Relaxed structures: amorphous Hf83Lu17 oxide

A learned potential made each cell by melting and quenching, and DFT then relaxed it at 0 K.

A cell of the glass, with its volume free (Hf29Lu6O67), relaxed in r2SCAN+rVV10:
102
Lattice="10.8822 0 0 0 10.8822 0 0 0 10.8822" pbc="T T T"
Lu 7.477 5.913 0.006
O 7.07 0.465 0.092
O 10.801 0.342 0.159
Hf 7.538 2.456 0.153
O 2.475 10.804 0.245
O 0.943 8.254 0.374
O 0.644 5.616 0.513
O 3.787 7.737 0.479
O 5.01 10.232 0.464
Hf 4.74 3.93 0.672
O 9.22 6.958 0.666
Hf 1.546 1.705 0.806
Hf 10.247 4.099 0.86
O 3.016 5.242 1.117
O 8.194 4.188 1.209
O 5.771 5.564 1.198
O 8.748 9.981 1.226
O 6.925 8.022 1.309
O 9.25 2.079 1.429
O 6.028 2.508 1.462
Hf 2.111 7.082 1.512
O 1.289 3.45 1.726
Hf 6.679 10.071 1.78
Hf 3.545 10.181 1.879
Hf 5.293 7.183 2.245
Hf 9.974 0.266 2.442
Lu 8.877 7.954 2.53
O 0.978 0.865 2.605
O 4.198 3.691 2.664
O 2.221 8.901 2.687
O 3.629 1.02 2.826
O 5.034 9.176 2.806
O 10.13 4.37 2.863
O 3.531 6.722 3.097
O 6.372 0.609 3.245
Hf 2.587 4.698 3.204
O 1.051 6.287 3.153
O 10.432 9.3 3.2
Hf 8.633 3.159 3.355
O 7.747 9.45 3.544
Hf 5.321 2.298 3.628
O 9.154 1.334 3.911
O 6.799 3.734 4.004
O 8.86 6.466 4.032
O 6.103 6.658 3.993
Hf 1.085 8.802 4.37
Lu 2.119 1.393 4.455
O 1.463 3.557 4.499
Hf 10.611 5.52 4.547
O 3.915 2.628 5.092
O 3.279 5.287 5.052
Hf 6.967 10.446 5.062
O 9.091 4.211 5.189
Hf 7.356 5.537 5.157
Lu 4.363 7.126 5.397
O 1.097 10.518 5.362
O 0.209 7.397 5.468
O 3.726 0.111 5.678
O 6.279 1.516 5.68
O 2.545 8.416 5.916
O 6.038 8.926 5.957
Hf 2.53 3.974 6.347
O 0.715 5.151 6.41
O 8.289 0.026 6.471
O 5.8 5.923 6.521
O 1.995 1.915 6.715
O 8.26 6.446 6.746
Hf 4.591 1.548 6.848
Hf 2.395 10.262 7.003
Hf 1.406 7.022 7.213
O 9.876 2.677 7.336
Hf 7.939 1.77 7.356
O 7.371 3.807 7.396
O 3.366 6.391 7.418
O 4.287 3.474 7.458
Lu 9.496 4.913 7.592
Lu 6.907 7.941 7.65
O 10.513 6.814 8.137
Hf 0.614 2.168 8.245
Hf 5.705 4.674 8.186
O 3.815 0.247 8.297
O 6.158 1.241 8.288
O 1.717 3.875 8.323
O 0.922 0.196 8.367
O 2.07 8.734 8.473
O 4.925 8.696 8.66
O 7.369 9.58 9.066
O 6.171 6.468 9.157
O 8.664 1.523 9.328
Hf 3.873 7.119 9.348
Hf 5.502 10.482 9.403
O 1.852 6.428 9.458
O 10.106 9.029 9.586
O 4.095 5.037 9.73
O 9.427 5.008 9.825
O 6.403 3.809 10.035
Hf 1.096 9.83 10.001
Hf 10.599 6.987 10.11
Hf 8.85 10.512 10.13
Hf 2.083 4.484 10.234
O 0.478 2.888 10.281
O 3.164 2.745 10.831
